Relaxed surfaces of ReUB4 (P-6m2)

Miller indices refer to the conventional cell with roughly a = 3.0 Å, c = 7.8 Å. A slab's termination, or an adsorbate's site, needn't be the most stable one. Unless it was free, the lattice is the bulk crystal's, which may come from another functional.

A (10-11) slab (20 B, 5 Re and 5 U atoms, net moment 11.4 μB), relaxed in r2SCAN with the first 10 atoms held:
30
Lattice="2.9914 0 0 1.4957 8.4484 0 0 0 27.2552" pbc="T T F"
B 2.991 0.411 11.464
B 2.991 8.165 12.148
B 2.991 4.066 12.642
Re 2.991 6.065 13.286
B 1.496 4.23 13.602
U 2.991 1.709 13.697
B 2.991 8.065 13.93
B 1.496 7.371 14.614
B 1.496 3.271 15.107
Re 1.496 5.271 15.752
B 2.991 6.734 8.108
U 2.991 4.005 8.173
B 1.496 1.901 8.396
B 2.991 1.367 8.661
B 1.496 6.47 8.886
Re 2.991 8.262 9.36
B 1.496 5.013 10.025
U 1.496 2.635 11.066
B 2.991 4.994 11.078
Re 1.496 6.756 11.146
B 2.991 3.42 15.998
U 1.496 0.842 16.218
B 1.496 7.293 16.467
B 2.991 6.606 17.065
B 2.991 2.395 17.564
Re 2.991 4.475 18.036
B 1.496 2.726 18.242
U 2.991 0.114 18.961
B 1.496 5.769 19.025
B 2.991 6.469 18.991

A (0001) slab (16 B, 4 Re and 4 U atoms, net moment 10.9 μB), relaxed in r2SCAN:
24
Lattice="2.9914 0 0 0 5.1812 0 0 0 31.5029" pbc="T T F"
U 1.496 0.801 7.924
B 1.496 2.626 9.598
B 0 5.14 9.645
B 0 1.73 10.119
B 1.496 4.339 10.13
Re 1.496 2.619 11.691
Re 0 5.158 11.749
B 0 1.738 13.373
B 1.496 4.326 13.389
B 1.496 2.584 13.822
B 0 0.019 13.855
U 0 3.458 15.715
U 1.496 0.867 15.788
B 1.496 2.61 17.648
B 0 5.175 17.681
B 0 1.736 18.114
B 1.496 4.329 18.13
Re 0 0.029 19.812
Re 1.496 2.567 19.754
B 0 1.748 21.373
B 1.496 4.321 21.384
B 0 0.036 21.905
B 1.496 2.55 21.857
U 0 3.392 23.579

A (10-14) slab (28 B, 7 Re and 7 U atoms, net moment 13.4 μB), relaxed in r2SCAN with the first 16 atoms held:
42
Lattice="2.9914 0 0 0 13.1166 0 0 0 26.0796" pbc="T T F"
Re 1.496 2.883 10.958
B 0 6.218 11.029
B 1.496 5.259 11.202
B 1.496 12.26 11.772
U 1.496 8.077 12.017
Re 0 0.837 12.546
B 1.496 10.619 12.475
B 1.496 4.171 12.618
B 0 3.213 12.791
B 0 10.213 13.36
U 0 6.031 13.605
B 0 8.572 14.063
Re 1.496 11.907 14.134
B 0 2.125 14.206
B 1.496 1.166 14.379
B 1.496 8.166 14.949
B 0 10.452 7.948
Re 1.496 6.646 8.058
B 1.496 9.743 8.264
U 1.496 12.261 8.589
B 1.496 3.423 8.74
B 1.496 1.713 8.997
B 0 2.673 9.039
B 1.496 8.28 9.239
Re 0 4.96 9.331
B 0 7.359 9.654
B 0 1.216 10.18
U 0 10.135 10.452
B 0 12.704 10.766
U 1.496 3.991 15.274
B 1.496 6.524 15.695
Re 0 9.867 15.697
B 1.496 0.079 15.802
B 0 12.205 15.938
B 0 6.111 16.555
U 0 1.965 16.962
Re 1.496 7.961 17.128
B 1.496 10.155 17.405
B 0 4.526 17.484
B 0 11.031 17.497
B 1.496 3.855 17.784
U 1.496 12.808 18.244

A (20-23) slab (36 B, 9 Re and 9 U atoms, net moment 18.6 μB), relaxed in r2SCAN with the first 21 atoms held:
54
Lattice="2.9914 0 0 1.4957 17.8622 0 0 0 25.9933" pbc="T T F"
B 2.991 4.252 11.016
B 2.991 12.589 11.209
B 2.991 16.718 11.286
B 1.496 8.005 11.871
U 2.991 10.109 11.928
Re 2.991 14.481 12.123
B 1.496 12.62 12.182
B 2.991 3.095 12.375
B 2.991 7.223 12.452
B 2.991 16.372 13.037
U 2.991 0.614 13.095
B 1.496 3.125 13.349
Re 2.991 4.986 13.289
B 1.496 11.462 13.541
B 1.496 15.591 13.618
B 2.991 6.878 14.203
U 1.496 8.982 14.261
B 2.991 11.492 14.515
Re 1.496 13.354 14.455
B 1.496 1.967 14.708
B 1.496 6.096 14.784
B 2.991 5.526 7.79
U 2.991 3.012 8.14
B 1.496 1.073 8.413
B 1.496 5.428 8.674
B 1.496 13.778 8.885
B 2.991 0.546 9.007
Re 2.991 7.136 8.991
B 2.991 9.183 9.536
U 1.496 11.381 9.466
B 2.991 13.696 9.765
B 1.496 4.199 9.967
Re 1.496 15.38 10.103
B 1.496 8.511 10.161
B 1.496 17.449 10.516
U 1.496 1.781 10.795
Re 1.496 6.086 10.972
B 1.496 15.275 15.435
Re 1.496 3.898 15.535
U 2.991 17.306 15.486
B 2.991 2.039 15.623
B 2.991 10.251 15.915
B 2.991 14.518 15.937
B 1.496 10.575 16.576
Re 2.991 12.284 16.643
B 1.496 5.693 16.682
U 2.991 7.679 16.794
B 2.991 4.866 16.963
B 2.991 0.793 17.123
Re 2.991 2.789 17.693
B 1.496 1.194 17.84
B 1.496 13.427 17.795
B 2.991 14.134 17.837
U 1.496 16.186 18.09

A (10-12) slab (20 B, 5 Re and 5 U atoms, net moment 9.6 μB), relaxed in r2SCAN with the first 10 atoms held:
30
Lattice="2.9914 0 0 0 9.5661 0 0 0 25.2687" pbc="T T F"
B 0 3.502 10.858
Re 1.496 5.357 11.026
B 0 2.188 12.065
B 1.496 7.123 12.163
U 0 9.204 12.477
B 0 6.276 12.645
B 1.496 2.099 13.036
Re 0 3.954 13.203
B 1.496 0.784 14.243
B 0 5.719 14.341
B 0 5.123 7.763
B 1.496 0.672 7.887
U 0 2.617 7.86
B 0 0.083 8.419
B 1.496 4.916 8.628
Re 0 6.548 9.164
B 1.496 3.579 9.818
B 0 8.56 9.825
U 1.496 1.1 10.34
B 1.496 7.816 10.5
U 1.496 7.748 14.722
B 1.496 4.861 14.795
B 0 0.752 15.162
Re 1.496 2.604 15.292
B 0 8.852 16.546
B 1.496 4.239 16.66
B 0 3.389 16.829
U 0 6.179 17.065
Re 0 1.235 17.298
B 1.496 9.221 17.265

A (0001) slab (8 B, 2 Re and 2 U atoms, net moment 3.6 μB), relaxed in r2SCAN with the first 5 atoms held:
12
Lattice="2.9914 0 0 -1.4957 2.5906 0 0 0 29.5829" pbc="T T F"
Re 0 0 11.731
B 0 1.727 13.381
B 0 0 13.831
U 1.496 0.864 15.751
B 0 0 17.671
U 1.496 0.864 7.761
B 0 0 9.605
B 0 1.727 10.068
B 0 1.727 18.027
Re 0 0 19.783
B 0 1.727 21.349
B 0 0 21.825

A (10-18) slab (44 B, 11 Re and 11 U atoms, net moment 20.9 μB), relaxed in r2SCAN with the first 24 atoms held:
66
Lattice="2.9914 0 0 0 22.2302 0 0 0 25.5238" pbc="T T F"
U 1.496 9.999 11.23
B 0 16.492 11.254
B 1.496 2.701 11.519
B 0 14.718 11.458
Re 0 20.309 11.543
B 0 3.669 11.627
U 0 7.584 12.167
B 1.496 14.077 12.191
B 1.496 12.303 12.396
B 0 0.285 12.456
Re 1.496 17.894 12.48
B 1.496 1.254 12.564
U 1.496 5.168 13.105
B 0 11.661 13.128
B 0 9.888 13.333
Re 0 15.478 13.417
B 1.496 20.1 13.393
B 0 21.069 13.501
U 0 2.753 14.042
B 1.496 9.246 14.065
B 1.496 7.473 14.27
B 0 17.685 14.33
Re 1.496 13.063 14.354
B 1.496 18.653 14.438
Re 0 7.191 7.994
B 0 13.367 7.984
B 1.496 12.613 8.156
U 0 17.407 8.506
B 1.496 22.104 8.52
B 1.496 1.592 8.73
B 1.496 10.913 8.712
B 0 0.745 8.763
Re 1.496 5.263 8.882
B 0 10.095 8.995
B 0 21.236 9.014
U 1.496 14.89 9.236
B 0 19.629 9.516
Re 0 2.933 9.638
B 0 8.466 9.584
B 1.496 7.479 9.675
U 0 12.383 10.279
B 1.496 18.955 10.33
B 1.496 17.173 10.505
Re 1.496 0.386 10.715
B 0 5.091 10.69
B 1.496 6.024 10.717
B 0 6.865 14.943
U 1.496 0.41 15.093
B 0 5.089 15.28
Re 0 10.671 15.266
B 1.496 15.244 15.289
B 0 16.205 15.427
B 1.496 4.411 15.862
U 0 20.121 15.965
Re 1.496 8.182 16.183
B 0 12.784 16.151
B 1.496 2.719 16.308
B 1.496 13.702 16.364
B 0 1.882 16.536
U 1.496 17.728 16.802
B 1.496 10.395 16.919
Re 0 6.132 16.987
B 0 0.145 17.183
B 0 11.276 17.24
B 1.496 21.643 17.362
U 0 15.049 17.737

A (10-16) slab (36 B, 9 Re and 9 U atoms, net moment 17 μB), relaxed in r2SCAN with the first 20 atoms held:
54
Lattice="2.9914 0 0 0 17.5005 0 0 0 25.7403" pbc="T T F"
B 1.496 15.069 10.888
B 1.496 13.327 11.281
B 1.496 3.686 11.438
B 0 4.66 11.442
U 0 8.61 11.56
Re 0 16.594 11.957
B 0 12.768 12.078
B 0 11.027 12.471
B 0 1.385 12.628
B 1.496 2.359 12.632
U 1.496 6.309 12.75
Re 1.496 14.293 13.147
B 1.496 10.467 13.269
B 1.496 8.726 13.662
B 0 0.058 13.822
B 1.496 16.585 13.819
U 0 4.009 13.941
Re 0 11.992 14.337
B 0 8.166 14.459
B 0 6.425 14.852
B 1.496 11.598 7.952
U 1.496 15.539 8.038
B 0 10.868 8.204
B 1.496 0.541 8.646
Re 1.496 5.653 8.623
B 1.496 2.274 8.749
B 0 1.498 8.918
B 0 9.237 8.926
U 0 13.228 9.091
B 1.496 8.463 9.299
Re 0 3.726 9.542
B 0 17.356 9.716
B 0 15.654 10.04
B 1.496 6.96 10.151
B 0 6.004 10.326
U 1.496 10.868 10.348
Re 1.496 1.291 10.843
B 0 14.262 15.002
B 1.496 15.253 15.034
U 1.496 1.77 15.209
Re 1.496 9.72 15.498
B 1.496 5.898 15.602
B 1.496 4.174 16.172
B 1.496 11.929 16.158
B 0 12.875 16.262
U 0 16.946 16.462
Re 0 7.351 16.675
B 0 3.568 16.845
B 0 9.629 17.17
B 1.496 10.535 17.394
U 1.496 14.44 17.417
B 0 1.872 17.467
B 1.496 1.149 17.631
Re 1.496 5.424 17.728

A (10-17) slab (40 B, 10 Re and 10 U atoms, net moment 19.9 μB), relaxed in r2SCAN with the first 21 atoms held:
60
Lattice="2.9914 0 0 1.4957 19.8372 0 0 0 25.7465" pbc="T T F"
B 1.496 3.139 11.494
B 2.991 4.111 11.556
B 1.496 14.534 11.628
Re 1.496 18.361 11.736
U 2.991 8.047 11.911
B 1.496 12.773 11.915
B 2.991 0.771 12.544
B 1.496 1.743 12.606
B 2.991 12.166 12.678
Re 2.991 15.992 12.786
U 1.496 5.679 12.961
B 2.991 10.404 12.966
B 2.991 18.24 13.594
B 1.496 9.798 13.728
B 1.496 19.212 13.656
Re 1.496 13.624 13.836
U 2.991 3.311 14.011
B 1.496 8.036 14.016
B 1.496 15.872 14.644
B 2.991 16.844 14.706
B 2.991 7.43 14.778
U 2.991 17.564 7.719
B 1.496 0.162 8.539
B 1.496 11.265 8.495
B 1.496 1.887 8.731
B 2.991 10.522 8.704
Re 1.496 5.262 8.799
U 1.496 15.142 8.754
B 2.991 1.101 8.864
B 2.991 8.843 9.327
B 1.496 19.254 9.537
Re 2.991 3.29 9.605
B 1.496 8.041 9.641
B 1.496 17.535 9.731
U 2.991 12.809 9.787
B 1.496 6.486 10.395
B 2.991 5.52 10.518
B 2.991 16.91 10.5
Re 1.496 0.779 10.765
U 1.496 10.379 10.839
B 2.991 15.162 10.833
Re 2.991 11.269 14.908
U 1.496 1.009 15.148
B 2.991 5.722 15.078
B 2.991 13.477 15.655
B 1.496 5.122 15.788
B 1.496 14.421 15.792
Re 1.496 8.93 15.908
B 1.496 3.363 16.246
U 1.496 18.454 16.262
B 1.496 11.11 16.697
B 2.991 12.09 16.803
B 2.991 2.714 16.88
Re 2.991 6.504 16.954
U 2.991 15.892 17.05
B 2.991 0.984 17.406
B 1.496 0.251 17.527
B 2.991 8.769 17.568
B 1.496 9.667 17.837
Re 1.496 4.514 17.877
